Relaxed crystal structures

Mg3Si4H4Br6 (P-3m1), relaxed in r2SCAN+rVV10:
{"group": "P-3m1", "cell": {"a": 3.849, "c": 28.946}, "sites": [["Mg", "1a", 0, 0, 0], ["Br", "2d", "1/3", "2/3", 0.0516], ["H", "2d", "2/3", "1/3", 0.132], ["Si", "2d", "2/3", "1/3", 0.1836], ["Si", "2d", "1/3", "2/3", 0.2086], ["H", "2d", "1/3", "2/3", 0.2601], ["Br", "2d", "2/3", "1/3", 0.3406], ["Mg", "2c", 0, 0, 0.3922], ["Br", "2d", "1/3", "2/3", 0.4437]]}

Mg3C4H4Cl6 (P-1), relaxed in r2SCAN+rVV10:
{"group": "P-1", "cell": {"a": 6.569, "b": 6.865, "c": 22.582, "alpha": 89.81, "beta": 88.91, "gamma": 83.97}, "sites": [["Mg", "1b", 0, 0, 0.5], ["Mg", "1g", 0, 0.5, 0.5], ["Mg", "2i", 0.5, 0.25, 0.5], ["Mg", "2i", 0.6521, 0.0371, 0.2412], ["Mg", "2i", 0.6522, 0.5368, 0.2412], ["Mg", "2i", 0.1521, 0.2869, 0.241], ["Mg", "2i", 0.1524, 0.7869, 0.2411], ["Cl", "2i", 0.6735, -0.0049, 0.4389], ["Cl", "2i", 0.6735, 0.4951, 0.4389], ["Cl", "2i", 0.1735, 0.2451, 0.4389], ["Cl", "2i", 0.1735, 0.7451, 0.4389], ["Cl", "2i", -0.0212, 0.0418, 0.3022], ["Cl", "2i", -0.0211, 0.5417, 0.3023], ["Cl", "2i", 0.4785, 0.2918, 0.3023], ["Cl", "2i", 0.4785, 0.7918, 0.3023], ["Cl", "2i", 0.3256, 0.0322, 0.1798], ["Cl", "2i", 0.3259, 0.5318, 0.1799], ["Cl", "2i", 0.8254, 0.2822, 0.1799], ["Cl", "2i", 0.8255, 0.7822, 0.1802], ["C", "2i", 0.1039, 0.0206, 0.0104], ["C", "2i", 0.4793, 0.8957, 0.01], ["C", "2i", 0.8541, 0.7708, 0.0094], ["C", "2i", 0.2289, 0.6461, 0.0098], ["C", "2i", 0.6041, 0.5211, 0.0101], ["C", "2i", 0.9791, 0.3962, 0.0105], ["C", "2i", 0.3543, 0.271, 0.0107], ["C", "2i", 0.7292, 0.1455, 0.0102], ["H", "2i", 0.1004, 0.0187, 0.0594], ["H", "2i", 0.4777, 0.8943, 0.0589], ["H", "2i", 0.8516, 0.7704, 0.0582], ["H", "2i", 0.2255, 0.6463, 0.0587], ["H", "2i", 0.6017, 0.5222, 0.059], ["H", "2i", 0.9764, 0.3981, 0.0594], ["H", "2i", 0.3531, 0.2712, 0.0596], ["H", "2i", 0.7271, 0.144, 0.0591]]}
